Relaxed crystal structures

Y3TaO7 (Cmcm), relaxed in r2SCAN:
{"group": "Cmcm", "cell": {"a": 7.405, "b": 10.488, "c": 7.466}, "sites": [["Y", "4a", 0, 0, 0], ["Y", "8g", 0.2329, 0.267, 0.25], ["Ta", "4b", 0, 0.5, 0], ["O", "4c", 0, 0.1379, 0.25], ["O", "4c", 0, 0.4342, 0.25], ["O", "4c", 0, 0.8709, 0.25], ["O", "16h", 0.1968, 0.3754, 0.532]]}

Al3O3(PO4) (R3m), relaxed in r2SCAN:
{"group": "R3m", "cell": {"a": 7.7, "c": 6.509}, "sites": [["Al", "9b", 0.1272, -0.1272, 0.406], ["P", "3a", 0, 0, -0.0108], ["O", "3a", 0, 0, 0.2326], ["O", "9b", -0.1088, 0.1088, 0.9274], ["O", "9b", -0.127, 0.127, 0.5116]]}

Ga3O3(PO4) (R3m), relaxed in r2SCAN:
{"group": "R3m", "cell": {"a": 7.904, "c": 6.739}, "sites": [["Ga", "9b", 0.1299, -0.1299, 0.406], ["P", "3a", 0, 0, -0.0046], ["O", "3a", 0, 0, 0.2298], ["O", "9b", -0.1068, 0.1068, 0.9359], ["O", "9b", -0.1263, 0.1263, 0.5113]]}

Sc3TaO7 (Cmcm), relaxed in r2SCAN:
{"group": "Cmcm", "cell": {"a": 7.063, "b": 9.992, "c": 7.141}, "sites": [["Sc", "4a", 0, 0, 0], ["Sc", "8g", 0.2309, 0.2644, 0.25], ["Ta", "4b", 0, 0.5, 0], ["O", "4c", 0, 0.1425, 0.25], ["O", "4c", 0, 0.4186, 0.25], ["O", "4c", 0, 0.8724, 0.25], ["O", "16h", 0.2055, 0.3725, 0.5392]]}

Al3TaO7 (P-1), relaxed in r2SCAN:
{"group": "P-1", "cell": {"a": 5.357, "b": 6.983, "c": 6.684, "alpha": 63.84, "beta": 103.39, "gamma": 109}, "sites": [["Ta", "2i", 0.2307, 0.1022, 0.1376], ["Al", "2i", 0.2076, 0.5848, 0.1331], ["Al", "2i", 0.7161, 0.2564, 0.4122], ["Al", "2i", 0.6706, 0.7275, 0.4062], ["O", "2i", 0.1085, 0.8505, 0.0272], ["O", "2i", 0.5707, 0.7347, 0.1182], ["O", "2i", 0.859, 0.4182, 0.1551], ["O", "2i", 0.3419, 0.3082, 0.2829], ["O", "2i", 0.5273, 0.9761, 0.334], ["O", "2i", 0.0231, 0.8644, 0.3972], ["O", "2i", 0.2895, 0.5646, 0.4447]]}

Al3SbO7 (P-1), relaxed in r2SCAN:
{"group": "P-1", "cell": {"a": 5.347, "b": 6.937, "c": 6.672, "alpha": 64.35, "beta": 102.91, "gamma": 108.65}, "sites": [["Sb", "2i", 0.2309, 0.0871, 0.1429], ["Al", "2i", 0.2109, 0.5811, 0.1304], ["Al", "2i", 0.7097, 0.2581, 0.4043], ["Al", "2i", 0.6727, 0.7282, 0.4027], ["O", "2i", 0.1067, 0.8484, 0.0242], ["O", "2i", 0.5716, 0.7337, 0.1169], ["O", "2i", 0.8634, 0.4192, 0.1561], ["O", "2i", 0.3453, 0.3065, 0.2801], ["O", "2i", 0.5394, 0.9827, 0.3339], ["O", "2i", 0.0283, 0.8631, 0.4005], ["O", "2i", 0.2938, 0.5669, 0.4425]]}

MgGe3O7 (P-1), relaxed in r2SCAN:
{"group": "P-1", "cell": {"a": 5.438, "b": 6.884, "c": 6.588, "alpha": 64.55, "beta": 103.56, "gamma": 108.68}, "sites": [["Ge", "2i", 0.2283, 0.0906, 0.1353], ["Ge", "2i", 0.2293, 0.6015, 0.1307], ["Ge", "2i", 0.6888, 0.2425, 0.4108], ["Mg", "2i", 0.7043, 0.751, 0.3982], ["O", "2i", 0.098, 0.8546, 0.0199], ["O", "2i", 0.5732, 0.7383, 0.0998], ["O", "2i", 0.8733, 0.4192, 0.1614], ["O", "2i", 0.3437, 0.3139, 0.2633], ["O", "2i", 0.5326, 1.0029, 0.3179], ["O", "2i", 0.0686, 0.8909, 0.3946], ["O", "2i", 0.2844, 0.5749, 0.4366]]}

Al3O3(PO4) (C2), relaxed in r2SCAN:
{"group": "C2", "cell": {"a": 13.028, "b": 9.003, "c": 5.157, "beta": 117.06}, "sites": [["P", "4c", 0.1597, 0.0867, 0.0064], ["Al", "4c", 0.1477, 0.9238, 0.4881], ["Al", "4c", 0.1152, 0.431, 0.927], ["Al", "4c", 0.1071, 0.5664, 0.3999], ["O", "2a", 0, 0.5011, 0], ["O", "2b", 0, 0.4786, 0.5], ["O", "4c", 0.1138, 0.0693, 0.2269], ["O", "4c", 0.1054, 0.9767, 0.7574], ["O", "4c", 0.1424, 0.2438, 0.886], ["O", "4c", 0.1088, 0.7514, 0.3612], ["O", "4c", 0.2015, 0.4535, 0.3164], ["O", "4c", 0.2061, 0.5491, 0.8244]]}

Al3O3(PO4) (P21/c), relaxed in r2SCAN:
{"group": "P2_1/c", "cell": {"a": 6.379, "b": 5.939, "c": 11.832, "beta": 106.1}, "sites": [["Al", "4e", 0.8503, 0.1492, 0.3423], ["Al", "4e", 0.7846, 0.344, 0.0911], ["Al", "4e", 0.3794, 0.335, 0.3861], ["P", "4e", 0.2566, 0.1606, 0.1349], ["O", "4e", 0.3748, 0.1097, 0.0418], ["O", "4e", 0.9251, 0.8429, 0.4074], ["O", "4e", 0.1447, 0.9497, 0.1578], ["O", "4e", 0.4148, 0.2707, 0.2394], ["O", "4e", 0.6493, 0.1664, 0.4395], ["O", "4e", 0.7638, 0.1095, 0.182], ["O", "4e", 0.1592, 0.1313, 0.3697]]}
